Relaxed point defects in Rb3As2Cl9 (P-3m1)

Each is one defect in a periodic cell, named by the atoms that it adds and removes. Nearby atoms may have rearranged, and its site needn't be the most stable one. Unless it was free, the lattice is the bulk crystal's, which may come from another functional.

S in place of one Cl atom (As8Cl35Rb12S, charge -1), relaxed in r2SCAN+rVV10:
56
Lattice="-7.1431 0 8.7512 -7.1431 0 -8.7512 0 -12.3721 0" pbc="T T T"
As -7.337 -8.128 -6.877
Rb -7.132 -4.209 -5.923
Cl -7.139 -10.288 -5.829
S -8.88 -7.237 -5.775
Cl -5.365 -7.236 -5.804
Cl -5.299 -1.156 -5.797
Cl -8.996 -1.094 -5.814
Cl -5.307 -11.352 -2.951
Cl -3.589 -8.358 -2.964
Cl -7.118 -2.206 -2.966
Cl -8.958 -11.376 -2.921
Cl -10.682 -8.356 -2.922
Rb -7.164 -8.331 -2.893
Cl -5.458 -5.169 -2.9
Cl -8.88 -5.104 -2.876
Rb -3.545 -2.054 -2.836
Rb -10.717 -2.008 -2.836
As -3.554 -10.302 -1.683
As -7.145 -4.136 -1.661
As -10.753 -10.294 -1.623
Cl -12.464 -9.279 -0.18
Cl -1.784 -9.297 -0.176
Rb -7.133 -12.318 -0.072
Cl -3.541 -12.361 0.019
Rb -0.004 -12.32 -0.006
Cl -5.345 -9.231 -0.022
Rb -10.749 -6.229 0.037
Rb -3.517 -6.21 0.034
Cl -12.469 -3.116 -0.019
Cl -5.327 -3.089 -0.02
Cl -1.757 -3.096 0.015
Cl -8.893 -2.99 -0.015
Cl -10.795 -12.357 0.072
Cl -8.941 -9.283 0.054
Cl -7.203 -6.157 0.066
As -7.132 -8.249 1.684
As -10.718 -2.063 1.673
As -3.553 -2.051 1.665
Rb -10.828 -10.282 2.839
Rb -3.487 -10.295 2.865
Cl -7.082 -10.238 2.916
Cl -5.425 -7.246 2.932
Cl -10.663 -4.062 2.914
Rb -7.136 -4.083 2.85
Cl -3.574 -4.019 2.937
Cl -5.266 -1.057 2.913
Cl -9.034 -1.047 2.934
Cl -8.829 -7.307 2.986
Cl -9.026 -11.3 5.77
Cl -5.27 -11.299 5.814
Cl -8.851 -5.097 5.808
Cl -5.43 -5.077 5.77
Cl -7.144 -2.094 5.784
Rb -7.123 -8.256 5.88
As -7.127 -4.131 7.075
Cl -7.096 -6.15 8.588

S in place of one Cl atom (As8Cl35Rb12S, charge +1), relaxed in r2SCAN+rVV10:
56
Lattice="-7.1431 0 8.7512 -7.1431 0 -8.7512 0 -12.3721 0" pbc="T T T"
Cl -7.46 -6.184 -8.299
As -7.023 -8.119 -7.246
Cl -5.33 -7.224 -5.918
Cl -8.997 -1.025 -5.886
Rb -7.048 -3.93 -5.825
Cl -5.265 -1.044 -5.771
S -8.666 -7.873 -5.635
Cl -8.006 -9.764 -5.169
Cl -10.518 -8.518 -3.127
Cl -5.294 -11.18 -2.992
Cl -8.81 -5.101 -2.976
Cl -3.496 -8.311 -2.932
Cl -5.407 -5.075 -2.944
Rb -10.695 -2.122 -2.854
Cl -7.104 -2.129 -2.93
Rb -3.593 -2.041 -2.864
Cl -9.01 -11.605 -2.742
Rb -6.983 -8.095 -2.598
As -10.681 -10.345 -1.7
As -3.548 -10.299 -1.706
As -7.128 -4.078 -1.687
Cl -12.383 -8.891 -0.352
Cl -1.667 -9.353 -0.06
Rb -3.711 -6.161 -0.08
Cl -1.769 -3.065 -0.094
Cl -8.925 -2.997 -0.054
Cl -8.891 -9.27 -0.041
Cl -5.291 -9.237 0.007
Rb -10.571 -6.098 -0.014
Cl -12.501 -3.132 -0.007
Cl -5.345 -3.105 -0.015
Rb -7.151 0.001 0.011
Cl -3.64 -0.021 -0.046
Cl -10.899 -12.265 0.138
Cl -7.146 -6.13 0.063
As -3.539 -2.091 1.621
As -7.144 -8.232 1.651
As -10.716 -2.009 1.675
Rb -3.895 -10.501 2.758
Rb -10.627 -10.262 2.83
Rb -7.141 -4.138 2.795
Cl -7.197 -10.239 2.895
Cl -8.841 -7.254 2.908
Cl -5.427 -7.281 2.936
Cl -3.438 -4.093 2.853
Cl -10.675 -3.999 2.922
Cl -5.27 -1.208 2.938
Cl -8.995 -1.052 2.914
Cl -5.271 -11.352 5.817
Cl -9.026 -11.336 5.771
Rb -7.136 -8.333 5.767
Cl -8.806 -5.162 5.792
Cl -5.405 -5.208 5.845
Cl -7.088 -2.273 5.799
As -7.111 -4.157 7.018
Rb -7.175 -0.052 8.622

S in place of one Cl atom (As8Cl35Rb12S, atomic moments summing to 0.8 μB), relaxed in r2SCAN+rVV10:
56
Lattice="-7.1431 0 8.7512 -7.1431 0 -8.7512 0 -12.3721 0" pbc="T T T"
As -7.332 -8.14 -6.874
Cl -7.112 -10.236 -5.865
Cl -5.408 -7.292 -5.85
Rb -7.143 -4.154 -5.921
S -8.886 -7.248 -5.793
Cl -9.023 -1.079 -5.815
Cl -5.28 -1.097 -5.815
Cl -7.131 -2.185 -2.951
Cl -8.983 -11.311 -2.927
Cl -5.278 -11.29 -2.921
Cl -10.681 -8.345 -2.931
Cl -3.577 -8.347 -2.932
Cl -8.839 -5.123 -2.929
Cl -5.438 -5.138 -2.935
Rb -7.151 -8.293 -2.834
Rb -3.557 -2.06 -2.835
Rb -10.706 -2.028 -2.84
As -3.543 -10.3 -1.657
As -7.131 -4.14 -1.678
As -10.751 -10.284 -1.631
Rb -7.144 -12.356 -0.052
Cl -12.472 -9.283 -0.12
Cl -1.745 -9.305 -0.088
Cl -10.749 -12.357 0.003
Cl -3.55 -12.367 -0.013
Cl -8.934 -9.29 0.014
Cl -5.333 -9.273 0.01
Rb -10.715 -6.199 -0.015
Cl -7.149 -6.184 0.016
Rb -3.552 -6.199 0.018
Cl -12.482 -3.11 -0.008
Cl -8.915 -3.061 -0.016
Cl -5.344 -3.099 -0.021
Cl -1.763 -3.107 0.018
As -7.144 -8.245 1.68
As -10.717 -2.055 1.664
As -3.574 -2.051 1.669
Rb -10.745 -10.3 2.821
Rb -7.145 -4.104 2.833
Rb -3.537 -10.307 2.853
Cl -7.13 -10.215 2.931
Cl -8.852 -7.271 2.94
Cl -5.454 -7.258 2.941
Cl -10.684 -4.021 2.923
Cl -3.585 -4.006 2.933
Cl -9.022 -1.057 2.919
Cl -5.283 -1.062 2.913
Cl -9.026 -11.295 5.789
Cl -5.267 -11.279 5.809
Cl -8.838 -5.113 5.83
Cl -5.434 -5.091 5.795
Cl -7.151 -2.158 5.83
Rb -7.129 -8.249 5.897
As -7.128 -4.154 7.1
Rb -7.137 -12.358 8.723
Cl -7.093 -6.2 8.681
